Relaxed surfaces of BiPSn4Te4 (R3m)

Miller indices refer to the conventional cell with roughly a = 4.4 Å, c = 54.7 Å. A slab's termination, or an adsorbate's site, needn't be the most stable one. Unless it was free, the lattice is the bulk crystal's, which may come from another functional.

A (1 0 -1 10) slab (4 Bi, 4 P, 16 Sn and 16 Te atoms), relaxed in r2SCAN with the first 20 atoms held:
40
Lattice="4.3709 0 0 0 22.655 0 0 0 24.3814" pbc="T T F"
Bi 2.185 2.097 10.374
Sn 2.185 15.311 10.628
Sn 2.185 19.956 10.552
P 0 3.88 10.698
Sn 2.185 10.674 10.699
Te 0 17.413 10.738
Te 0 22.044 10.671
Sn 2.185 6.044 10.765
Te 0 12.786 10.802
Te 0 8.163 10.864
Bi 0 4.205 13.518
Sn 0 22.065 13.695
Te 2.185 1.497 13.815
P 2.185 5.988 13.842
Sn 0 12.782 13.843
Sn 0 17.42 13.772
Sn 0 8.153 13.909
Te 2.185 14.894 13.946
Te 2.185 19.522 13.882
Te 2.185 10.272 14.007
Te 2.185 5.977 7.644
Te 2.185 15.095 7.611
Te 2.185 19.763 7.569
Bi 0 0.044 7.697
P 2.185 1.731 7.708
Te 2.185 10.504 7.657
Sn 0 17.712 7.72
Sn 0 13.046 7.791
Sn 0 8.461 7.867
Sn 0 4.014 7.955
Bi 2.185 6.431 16.569
P 0 8.092 16.58
Te 0 3.75 16.726
Sn 2.185 1.761 16.766
Sn 2.185 19.769 16.824
Te 0 21.804 16.763
Sn 2.185 15.15 16.91
Te 0 17.182 16.906
Sn 2.185 10.426 16.959
Te 0 12.478 16.95

A (11-20) slab (5 Bi, 5 P, 20 Sn and 20 Te atoms), relaxed in r2SCAN:
50
Lattice="7.5707 0 0 2.5236 18.816 0 0 0 23.2019" pbc="T T F"
Te 7.466 4.722 7.238
Te 4.929 8.611 7.185
Te 2.455 12.467 7.178
Sn 2.582 7.023 7.293
Sn 7.692 10.871 7.267
Sn 5.223 14.782 7.287
Te 7.507 16.449 7.329
Sn 5.208 3.06 7.535
P 2.437 1.285 7.643
Bi 2.822 18.718 7.578
Sn 6.263 6.816 9.233
Sn 3.751 10.65 9.223
Sn 8.845 14.505 9.238
Te 3.642 4.993 9.324
Te 8.695 8.817 9.296
Te 6.213 12.636 9.269
Sn 1.267 3.025 9.365
Te 3.755 16.405 9.372
P 6.258 1.368 9.455
Bi 6.369 18.651 9.454
P 2.351 1.287 11.601
Sn 5.254 3.063 11.601
Te 7.41 4.862 11.601
Sn 2.626 7.01 11.601
Te 4.962 8.599 11.601
Sn 7.664 10.888 11.601
Te 2.45 12.443 11.601
Sn 5.227 14.638 11.601
Te 7.555 16.218 11.601
Bi 2.626 18.809 11.601
P 6.258 1.368 13.747
Bi 6.369 18.651 13.748
Sn 1.267 3.025 13.837
Te 3.755 16.405 13.83
Te 3.642 4.993 13.878
Te 8.695 8.817 13.906
Te 6.213 12.636 13.933
Sn 6.263 6.816 13.969
Sn 3.751 10.65 13.979
Sn 8.845 14.505 13.964
P 2.437 1.285 15.559
Bi 2.822 18.718 15.623
Sn 5.208 3.06 15.667
Sn 2.582 7.023 15.908
Sn 7.692 10.871 15.935
Sn 5.223 14.782 15.915
Te 7.507 16.449 15.873
Te 7.466 4.722 15.964
Te 4.929 8.611 16.016
Te 2.455 12.467 16.024

A (1 0 -1 10) slab (4 Bi, 4 P, 16 Sn and 16 Te atoms), relaxed in r2SCAN with the first 10 atoms held:
40
Lattice="4.3709 0 0 0 22.655 0 0 0 26.8579" pbc="T T F"
Bi 0 14.211 13.34
Sn 0 9.415 13.518
Sn 0 4.77 13.594
Te 2.185 11.503 13.637
Sn 0 0.133 13.666
Te 2.185 6.872 13.704
P 2.185 15.993 13.664
Sn 0 18.158 13.732
Te 2.185 2.245 13.768
Te 2.185 20.277 13.83
Te 2.185 2.494 7.255
Sn 0 5.372 7.307
Te 2.185 7.369 7.282
Te 2.185 16.022 7.286
Te 2.185 20.491 7.328
Sn 0 0.456 7.437
Sn 0 18.36 7.429
P 2.185 12.203 7.539
Sn 0 13.759 7.793
Sn 2.185 2.758 10.173
Sn 2.185 7.462 10.198
Bi 2.185 12.084 10.169
Sn 2.185 16.018 10.239
Sn 2.185 20.674 10.24
Te 0 4.877 10.283
Te 0 0.185 10.41
Te 0 9.508 10.441
Te 0 18.195 10.357
P 0 13.913 10.475
P 0 17.638 16.274
Bi 2.185 15.954 16.351
Sn 2.185 2.641 16.645
Sn 2.185 7.128 16.633
Sn 2.185 11.466 16.561
Te 0 13.58 16.558
Te 0 4.688 16.728
Sn 2.185 20.905 16.705
Te 0 0.416 16.862
Te 0 9.159 16.864
Bi 0 19.381 18.131

A (10-17) slab (6 Bi, 6 P, 24 Sn and 24 Te atoms), relaxed in r2SCAN with the first 24 atoms held:
60
Lattice="8.7419 0 0 -2.1855 20.7859 0 0 0 24.7398" pbc="T T F"
Te 2.185 16.444 10.657
Te 6.556 16.444 10.657
Bi 0 19.165 10.773
Bi 4.371 19.165 10.773
P 0 0.092 11.363
P 4.371 0.092 11.363
Sn 2.185 2.222 11.757
Sn 6.556 2.222 11.757
Te 0 4.302 12.174
Te 4.371 4.302 12.174
Sn 2.185 6.808 12.392
Sn 6.556 6.808 12.392
Te 0 8.881 12.813
Te 4.371 8.881 12.813
Sn 2.185 11.403 13.023
Sn 6.556 11.403 13.023
Te 0 13.464 13.449
Te 4.371 13.464 13.449
Sn 2.185 16.006 13.65
Sn 6.556 16.006 13.65
Te 0 18.052 14.083
Te 4.371 18.052 14.083
Bi 2.185 20.774 14.199
Bi 6.556 20.774 14.199
Te -0.151 15 7.113
Bi -1.793 17.33 7.809
Bi 2.271 17.558 7.867
P 0.143 19.21 8.076
P 4.244 19.363 8.142
Te 2.189 2.74 8.529
Te 6.582 2.709 8.5
Sn 4.565 0.567 8.596
Sn -0.004 0.683 8.681
Sn 4.236 4.891 9.196
Sn 0.043 4.982 9.187
Te 6.556 7.183 9.316
Te 2.178 7.129 9.364
Sn -0.166 9.317 9.806
Sn 4.362 9.642 9.833
Sn -0.015 14.364 9.916
Te 6.56 11.69 9.993
Te 2.185 11.771 9.968
Sn 4.264 13.872 10.408
P 6.574 1.645 14.416
P 2.257 1.671 14.44
Sn 3.863 3.72 15.131
Sn -0.248 4.025 15.174
Te 2.048 5.923 15.522
Te 6.446 6.122 15.483
Sn -0.356 8.347 15.809
Sn 4.279 8.754 15.84
Te 6.512 10.568 16.195
Te 2.134 10.837 16.191
Sn 4.093 13.036 16.444
Sn 0.037 13.25 16.363
Te 2.179 15.228 16.677
Te 6.55 15.6 16.817
Sn -0.23 17.834 17.026
Sn 4.595 17.859 17.015
Te 6.559 19.99 17.269

A (10-14) slab (6 Bi, 6 P, 24 Sn and 24 Te atoms), relaxed in r2SCAN with the first 24 atoms held:
60
Lattice="8.7419 0 0 0 19.4812 0 0 0 25.4416" pbc="T T F"
Sn 2.185 7.019 10.899
Sn 6.556 7.019 10.899
Te 2.185 16.81 10.886
Te 6.556 16.81 10.886
Bi 0 19.468 11.479
Bi 4.371 19.468 11.479
Te 0 8.985 11.678
Te 4.371 8.985 11.678
Sn 2.185 11.431 12.329
Sn 6.556 11.431 12.329
P 2.185 1.57 12.361
P 6.556 1.57 12.361
Sn 0 3.597 13.124
Sn 4.371 3.597 13.124
Te 0 13.385 13.111
Te 4.371 13.385 13.111
Sn 2.185 15.852 13.756
Sn 6.556 15.852 13.756
Te 2.185 5.571 13.901
Te 6.556 5.571 13.901
Te 0 17.79 14.542
Te 4.371 17.79 14.542
Sn 0 8 14.556
Sn 4.371 8 14.556
Te 0.12 16.002 7.154
Sn 0.083 6.05 7.39
Te 6.597 7.845 7.995
Te 2.244 7.951 7.998
Bi 1.767 18.154 8.234
Bi 6.474 18.416 8.353
Sn 0.013 9.799 8.748
P 8.61 0.508 8.831
P 4.509 0.684 8.929
Sn 4.367 10.308 8.958
Te 6.578 12.377 9.392
Te 2.186 12.31 9.476
Sn 6.338 2.54 9.703
Sn 2.215 2.642 9.826
Sn 8.719 14.871 9.813
Te 4.381 4.682 10.111
Te 0.055 4.768 10.051
Sn 4.421 14.28 10.153
Bi 6.552 1.042 15.102
Bi 2.09 0.99 15.302
Te 6.546 10.182 15.349
Te 2.195 9.903 15.363
P 4.439 2.587 15.703
P 8.721 2.654 15.667
Sn 8.623 12.526 15.906
Sn 4.602 12.436 15.971
Sn 6.179 4.452 16.6
Te 6.558 14.489 16.612
Sn 2 4.766 16.753
Te 2.197 14.848 16.789
Sn 0.212 16.995 17.383
Sn 4.152 17.031 17.373
Te 4.324 6.688 17.466
Te 8.69 6.752 17.451
Sn 2.122 8.561 18.015
Te 2.16 19.081 18.072
